Relaxed surfaces of Si4O2Zr5S4 (I4mm)

Miller indices refer to the conventional cell with roughly a = 3.5 Å, c = 37.2 Å. A slab's termination, or an adsorbate's site, needn't be the most stable one. Unless it was free, the lattice is the bulk crystal's, which may come from another functional.

A (001) slab (2 O, 4 S, 4 Si and 5 Zr atoms), relaxed in r2SCAN with the first 6 atoms held:
15
Lattice="3.5841 0 0 0 3.5841 0 0 0 31.9216" pbc="T T F"
Zr 0 0 12.753
S 1.792 1.792 13.627
S 0 0 15.616
Zr 1.792 1.792 16.478
Si 1.792 0 18.66
Si 0 1.792 18.66
S 0 0 7.454
Zr 1.792 1.792 8.415
Si 1.792 0 10.572
Si 0 1.792 10.572
Zr 0 0 20.872
O 1.792 0 22.057
O 0 1.792 22.057
Zr 1.792 1.792 23.327
S 0 0 24.553

A (001) slab (2 O, 4 S, 4 Si and 5 Zr atoms), relaxed in r2SCAN with the first 7 atoms held:
15
Lattice="3.5841 0 0 0 3.5841 0 0 0 31.7589" pbc="T T F"
Zr 0 0 12.77
O 1.792 0 13.927
O 0 1.792 13.927
Zr 1.792 1.792 15.238
S 0 0 16.306
S 1.792 1.792 18.132
Zr 0 0 19.039
S 0 0 7.421
Zr 1.792 1.792 8.382
Si 1.792 0 10.54
Si 0 1.792 10.54
Si 1.792 0 21.215
Si 0 1.792 21.215
Zr 1.792 1.792 23.369
S 0 0 24.329
